Relaxed surfaces of FeCu4Ni15 (P4/n)

Miller indices refer to the conventional cell with roughly a = 5.5 Å, c = 14.0 Å. A slab's termination, or an adsorbate's site, needn't be the most stable one. Unless it was free, the lattice is the bulk crystal's, which may come from another functional.

A (001) slab (8 Cu, 2 Fe and 30 Ni atoms, net moment 27.9 μB), relaxed in r2SCAN:
40
Lattice="5.5467 0 0 0 5.5467 0 0 0 26.3288" pbc="T T F"
Cu 4.67 0.27 7.116
Cu 3.651 2.503 7.116
Cu 0.27 3.651 7.116
Cu 2.503 4.67 7.116
Fe 1.387 1.387 7.24
Ni 3.044 0.832 8.847
Ni 5.276 1.941 8.847
Ni 1.941 3.044 8.847
Ni 0.832 5.276 8.847
Ni 4.16 4.16 8.886
Ni 4.722 0.277 10.58
Ni 1.387 1.387 10.589
Ni 3.599 2.496 10.58
Ni 0.277 3.599 10.58
Ni 2.496 4.722 10.58
Ni 3.053 0.839 12.302
Ni 5.267 1.934 12.302
Ni 1.934 3.053 12.302
Ni 4.16 4.16 12.295
Ni 0.839 5.267 12.302
Ni 4.708 0.28 14.027
Ni 1.387 1.387 14.034
Ni 3.612 2.494 14.027
Ni 0.28 3.612 14.027
Ni 2.494 4.708 14.027
Ni 3.051 0.825 15.748
Ni 5.269 1.948 15.748
Ni 1.948 3.051 15.748
Ni 4.16 4.16 15.74
Ni 0.825 5.269 15.748
Ni 1.387 1.387 17.443
Ni 4.714 0.271 17.482
Ni 3.606 2.503 17.482
Ni 0.271 3.606 17.482
Ni 2.503 4.714 17.482
Fe 4.16 4.16 19.089
Cu 3.043 0.877 19.213
Cu 5.277 1.896 19.213
Cu 1.896 3.043 19.213
Cu 0.877 5.277 19.213
